Relaxed structures from a DFT study of CCH2CHC adsorbed on Ir(211)

They can include metastable forms and reference structures, such as a clean host or a free molecule. Learned potentials proposed many of the starting structures, and made any amorphous part.

A slab (C4H3Ir72), relaxed in rev-vdW-DF2 with the first 36 atoms held:
79
Lattice="10.5678 0 0 -2.1136 10.3543 0 0 0 25" pbc="T T F"
Ir 9.511 0.863 6
Ir 7.397 2.589 6
Ir 5.284 4.314 6
Ir 3.17 6.04 6
Ir 1.057 7.766 6
Ir -1.057 9.492 6
Ir 3.523 0 6.788
Ir 1.409 1.726 6.788
Ir -0.705 3.451 6.788
Ir 7.75 5.177 6.788
Ir 5.636 6.903 6.788
Ir 3.523 8.629 6.788
Ir 5.988 0.863 7.575
Ir 3.875 2.589 7.575
Ir 1.761 4.314 7.575
Ir -0.352 6.04 7.575
Ir 8.102 7.766 7.575
Ir 5.988 9.492 7.575
Ir 0 0 8.363
Ir 8.454 1.726 8.363
Ir 6.341 3.451 8.363
Ir 4.227 5.177 8.363
Ir 2.114 6.903 8.363
Ir 0 8.629 8.363
Ir 2.466 0.863 9.151
Ir 0.352 2.589 9.151
Ir 8.806 4.314 9.151
Ir 6.693 6.04 9.151
Ir 4.579 7.766 9.151
Ir 2.466 9.492 9.151
Ir 7.045 0 9.938
Ir 4.932 1.726 9.938
Ir 2.818 3.451 9.938
Ir 0.705 5.177 9.938
Ir -1.409 6.903 9.938
Ir 7.045 8.629 9.938
Ir 9.491 0.852 10.709
Ir 7.378 2.574 10.708
Ir 5.276 4.303 10.712
Ir 3.16 6.027 10.714
Ir 1.045 7.741 10.71
Ir -1.067 9.475 10.714
Ir 1.392 1.711 11.457
Ir 9.847 3.418 11.467
Ir 7.735 5.16 11.466
Ir 5.619 6.882 11.458
Ir 3.504 8.605 11.461
Ir 1.376 10.333 11.471
Ir 3.869 2.609 12.246
Ir 5.991 0.875 12.252
Ir 1.776 4.322 12.257
Ir -0.36 6.051 12.267
Ir 8.102 7.775 12.267
Ir 6.003 9.491 12.272
Ir 8.414 1.728 13.104
Ir 2.118 6.897 13.14
Ir 0.03 8.598 13.084
Ir 8.424 10.327 13.121
Ir 6.342 3.461 13.169
Ir 4.236 5.185 13.173
Ir 8.795 4.288 13.768
Ir 6.673 6.011 13.776
Ir 4.572 7.756 13.779
Ir 2.453 9.489 13.784
Ir 2.495 0.843 13.891
Ir 0.323 2.608 13.896
Ir 4.886 1.663 14.498
Ir 2.804 3.446 14.516
Ir 0.638 5.121 14.503
Ir 4.85 10.298 14.504
Ir -1.374 6.849 14.601
Ir 6.934 8.656 14.611
C 0.693 0.823 14.81
C 8.62 8.192 15.736
C 0.308 0.402 16.204
C 8.125 9.363 16.327
H 10.137 1.128 16.588
H 1.19 0.461 16.87
H 7.597 9.231 17.282

A slab (C4H3Ir72), relaxed in rev-vdW-DF2 with the first 36 atoms held:
79
Lattice="10.5678 0 0 -2.1136 10.3543 0 0 0 25" pbc="T T F"
Ir 9.511 0.863 6
Ir 7.397 2.589 6
Ir 5.284 4.314 6
Ir 3.17 6.04 6
Ir 1.057 7.766 6
Ir -1.057 9.492 6
Ir 3.523 0 6.788
Ir 1.409 1.726 6.788
Ir -0.705 3.451 6.788
Ir 7.75 5.177 6.788
Ir 5.636 6.903 6.788
Ir 3.523 8.629 6.788
Ir 5.988 0.863 7.575
Ir 3.875 2.589 7.575
Ir 1.761 4.314 7.575
Ir -0.352 6.04 7.575
Ir 8.102 7.766 7.575
Ir 5.988 9.492 7.575
Ir 0 0 8.363
Ir 8.454 1.726 8.363
Ir 6.341 3.451 8.363
Ir 4.227 5.177 8.363
Ir 2.114 6.903 8.363
Ir 0 8.629 8.363
Ir 2.466 0.863 9.151
Ir 0.352 2.589 9.151
Ir 8.806 4.314 9.151
Ir 6.693 6.04 9.151
Ir 4.579 7.766 9.151
Ir 2.466 9.492 9.151
Ir 7.045 0 9.938
Ir 4.932 1.726 9.938
Ir 2.818 3.451 9.938
Ir 0.705 5.177 9.938
Ir -1.409 6.903 9.938
Ir 7.045 8.629 9.938
Ir 9.5 0.85 10.708
Ir 7.389 2.562 10.705
Ir 5.28 4.296 10.709
Ir 3.158 6.031 10.701
Ir 1.044 7.747 10.723
Ir -1.06 9.482 10.713
Ir 5.619 6.89 11.442
Ir 1.387 1.706 11.458
Ir 9.845 3.428 11.464
Ir 7.727 5.151 11.451
Ir 3.487 8.573 11.488
Ir 1.389 10.331 11.464
Ir 1.772 4.321 12.239
Ir -0.354 6.047 12.242
Ir 8.107 7.787 12.242
Ir 6.006 9.492 12.249
Ir 5.987 0.859 12.254
Ir 3.87 2.606 12.266
Ir 8.467 1.711 13.149
Ir 6.328 3.4 13.098
Ir 4.242 5.151 13.088
Ir 0.02 8.618 13.153
Ir -2.09 10.35 13.158
Ir 2.139 6.883 13.467
Ir 2.452 0.879 13.79
Ir 0.321 2.559 13.779
Ir 8.713 4.258 13.776
Ir 2.447 9.5 13.803
Ir 6.766 6.017 13.858
Ir 4.598 7.827 13.882
Ir 4.872 1.663 14.504
Ir 0.52 5.072 14.518
Ir 9.111 6.822 14.492
Ir 7.067 8.624 14.51
Ir 4.885 10.325 14.506
Ir 2.789 3.448 14.575
C 5.013 6.065 14.771
C 2.261 5.687 15.094
C 3.16 5.089 16.027
C 4.587 5.59 16.124
H 5.251 4.774 16.458
H 4.667 6.411 16.863
H 2.711 4.76 16.975

A slab (C4H3Ir72), relaxed in rev-vdW-DF2 with the first 36 atoms held:
79
Lattice="10.5678 0 0 -2.1136 10.3543 0 0 0 25" pbc="T T F"
Ir 9.511 0.863 6
Ir 7.397 2.589 6
Ir 5.284 4.314 6
Ir 3.17 6.04 6
Ir 1.057 7.766 6
Ir -1.057 9.492 6
Ir 3.523 0 6.788
Ir 1.409 1.726 6.788
Ir -0.705 3.451 6.788
Ir 7.75 5.177 6.788
Ir 5.636 6.903 6.788
Ir 3.523 8.629 6.788
Ir 5.988 0.863 7.575
Ir 3.875 2.589 7.575
Ir 1.761 4.314 7.575
Ir -0.352 6.04 7.575
Ir 8.102 7.766 7.575
Ir 5.988 9.492 7.575
Ir 0 0 8.363
Ir 8.454 1.726 8.363
Ir 6.341 3.451 8.363
Ir 4.227 5.177 8.363
Ir 2.114 6.903 8.363
Ir 0 8.629 8.363
Ir 2.466 0.863 9.151
Ir 0.352 2.589 9.151
Ir 8.806 4.314 9.151
Ir 6.693 6.04 9.151
Ir 4.579 7.766 9.151
Ir 2.466 9.492 9.151
Ir 7.045 0 9.938
Ir 4.932 1.726 9.938
Ir 2.818 3.451 9.938
Ir 0.705 5.177 9.938
Ir -1.409 6.903 9.938
Ir 7.045 8.629 9.938
Ir 9.502 0.844 10.719
Ir 7.387 2.575 10.713
Ir 5.263 4.298 10.71
Ir 3.16 6.025 10.712
Ir 1.048 7.754 10.712
Ir -1.068 9.47 10.711
Ir 1.378 1.7 11.461
Ir 9.851 3.434 11.455
Ir 7.73 5.14 11.462
Ir 5.616 6.88 11.456
Ir 3.503 8.602 11.455
Ir 1.387 10.334 11.458
Ir -0.336 6.043 12.245
Ir 8.107 7.772 12.248
Ir 5.999 0.874 12.253
Ir 3.888 2.587 12.266
Ir 1.757 4.323 12.252
Ir 5.978 9.51 12.275
Ir 6.308 3.471 13.089
Ir 4.217 5.166 13.146
Ir -2.104 10.314 13.114
Ir 8.449 1.706 13.159
Ir 2.113 6.903 13.166
Ir 0.003 8.628 13.163
Ir 2.435 0.84 13.783
Ir 6.684 6.031 13.785
Ir 4.565 7.712 13.774
Ir 2.439 9.456 13.761
Ir 0.395 2.566 13.888
Ir 8.789 4.361 13.87
Ir 2.784 3.379 14.504
Ir 0.702 5.166 14.514
Ir 9.101 6.863 14.499
Ir 6.97 8.554 14.5
Ir 4.876 1.658 14.566
Ir 4.868 10.285 14.555
C 9.18 2.622 14.83
C 6.535 1.535 15.667
C 8.817 2.294 16.265
C 7.314 2.363 16.401
H 9.19 1.277 16.487
H 9.319 3.004 16.942
H 6.871 3.184 16.974

A slab (C4H3Ir72), relaxed in rev-vdW-DF2 with the first 36 atoms held:
79
Lattice="10.5678 0 0 -2.1136 10.3543 0 0 0 25" pbc="T T F"
Ir 9.511 0.863 6
Ir 7.397 2.589 6
Ir 5.284 4.314 6
Ir 3.17 6.04 6
Ir 1.057 7.766 6
Ir -1.057 9.492 6
Ir 3.523 0 6.788
Ir 1.409 1.726 6.788
Ir -0.705 3.451 6.788
Ir 7.75 5.177 6.788
Ir 5.636 6.903 6.788
Ir 3.523 8.629 6.788
Ir 5.988 0.863 7.575
Ir 3.875 2.589 7.575
Ir 1.761 4.314 7.575
Ir -0.352 6.04 7.575
Ir 8.102 7.766 7.575
Ir 5.988 9.492 7.575
Ir 0 0 8.363
Ir 8.454 1.726 8.363
Ir 6.341 3.451 8.363
Ir 4.227 5.177 8.363
Ir 2.114 6.903 8.363
Ir 0 8.629 8.363
Ir 2.466 0.863 9.151
Ir 0.352 2.589 9.151
Ir 8.806 4.314 9.151
Ir 6.693 6.04 9.151
Ir 4.579 7.766 9.151
Ir 2.466 9.492 9.151
Ir 7.045 0 9.938
Ir 4.932 1.726 9.938
Ir 2.818 3.451 9.938
Ir 0.705 5.177 9.938
Ir -1.409 6.903 9.938
Ir 7.045 8.629 9.938
Ir 9.499 0.85 10.717
Ir 7.388 2.573 10.717
Ir 5.273 4.296 10.717
Ir 3.157 6.023 10.721
Ir 1.04 7.75 10.718
Ir -1.073 9.476 10.721
Ir 1.393 1.702 11.453
Ir 9.849 3.435 11.452
Ir 7.731 5.153 11.452
Ir 5.622 6.886 11.462
Ir 3.507 8.619 11.486
Ir 1.396 10.331 11.47
Ir 3.876 2.585 12.243
Ir 5.993 0.869 12.251
Ir 1.763 4.317 12.256
Ir -0.35 6.043 12.256
Ir 8.093 7.771 12.253
Ir 6 9.508 12.262
Ir 8.469 1.735 13.133
Ir 6.336 3.433 13.143
Ir 4.233 5.162 13.147
Ir -0.011 8.631 13.146
Ir 8.44 10.35 13.144
Ir 2.11 6.907 13.158
Ir 2.41 0.866 13.765
Ir 0.344 2.59 13.784
Ir 8.807 4.306 13.782
Ir 6.705 5.978 13.764
Ir 4.528 7.666 13.818
Ir 2.383 9.429 13.872
Ir 2.764 3.388 14.503
Ir 0.648 5.112 14.499
Ir 9.098 6.837 14.505
Ir 7.068 0.045 14.573
Ir 4.831 1.732 14.57
Ir 7.063 8.526 14.581
C 5.187 0.013 15.528
C 5.287 8.556 15.46
C 4.001 10.081 16.563
C 4.576 8.678 16.788
H 3.818 7.894 16.952
H 6.316 0.496 17.315
H 5.28 8.675 17.634

A slab (C4H3Ir72), relaxed in rev-vdW-DF2 with the first 36 atoms held:
79
Lattice="10.5678 0 0 -2.1136 10.3543 0 0 0 25" pbc="T T F"
Ir 9.511 0.863 6
Ir 7.397 2.589 6
Ir 5.284 4.314 6
Ir 3.17 6.04 6
Ir 1.057 7.766 6
Ir -1.057 9.492 6
Ir 3.523 0 6.788
Ir 1.409 1.726 6.788
Ir -0.705 3.451 6.788
Ir 7.75 5.177 6.788
Ir 5.636 6.903 6.788
Ir 3.523 8.629 6.788
Ir 5.988 0.863 7.575
Ir 3.875 2.589 7.575
Ir 1.761 4.314 7.575
Ir -0.352 6.04 7.575
Ir 8.102 7.766 7.575
Ir 5.988 9.492 7.575
Ir 0 0 8.363
Ir 8.454 1.726 8.363
Ir 6.341 3.451 8.363
Ir 4.227 5.177 8.363
Ir 2.114 6.903 8.363
Ir 0 8.629 8.363
Ir 2.466 0.863 9.151
Ir 0.352 2.589 9.151
Ir 8.806 4.314 9.151
Ir 6.693 6.04 9.151
Ir 4.579 7.766 9.151
Ir 2.466 9.492 9.151
Ir 7.045 0 9.938
Ir 4.932 1.726 9.938
Ir 2.818 3.451 9.938
Ir 0.705 5.177 9.938
Ir -1.409 6.903 9.938
Ir 7.045 8.629 9.938
Ir 9.498 0.839 10.709
Ir 7.388 2.569 10.713
Ir 5.279 4.3 10.711
Ir 3.156 6.026 10.703
Ir 1.047 7.755 10.713
Ir -1.067 9.476 10.714
Ir 1.392 1.704 11.46
Ir 9.836 3.422 11.457
Ir 7.739 5.154 11.459
Ir 5.621 6.868 11.49
Ir 3.5 8.608 11.46
Ir 1.391 10.331 11.454
Ir 3.881 2.598 12.248
Ir -0.352 6.052 12.248
Ir 5.977 0.876 12.277
Ir 1.77 4.315 12.257
Ir 8.091 7.758 12.259
Ir 5.987 9.499 12.253
Ir 8.463 1.677 13.101
Ir 6.332 3.415 13.133
Ir 4.194 5.204 13.075
Ir 2.102 6.895 13.143
Ir 0.001 8.632 13.161
Ir -2.1 10.35 13.167
Ir 2.445 0.834 13.763
Ir 0.316 2.555 13.772
Ir 4.555 7.776 13.794
Ir 2.445 9.454 13.773
Ir 8.888 4.289 13.886
Ir 6.652 6.086 13.902
Ir 0.687 5.1 14.5
Ir 9.157 6.893 14.506
Ir 6.982 8.618 14.511
Ir 4.851 10.296 14.51
Ir 4.892 1.694 14.598
Ir 2.778 3.427 14.567
C 7.127 4.25 14.777
C 4.443 3.355 15.524
C 6.475 4.856 15.866
C 5.162 4.317 16.41
H 7.09 5.37 16.613
H 4.494 5.149 16.69
H 5.411 3.78 17.348
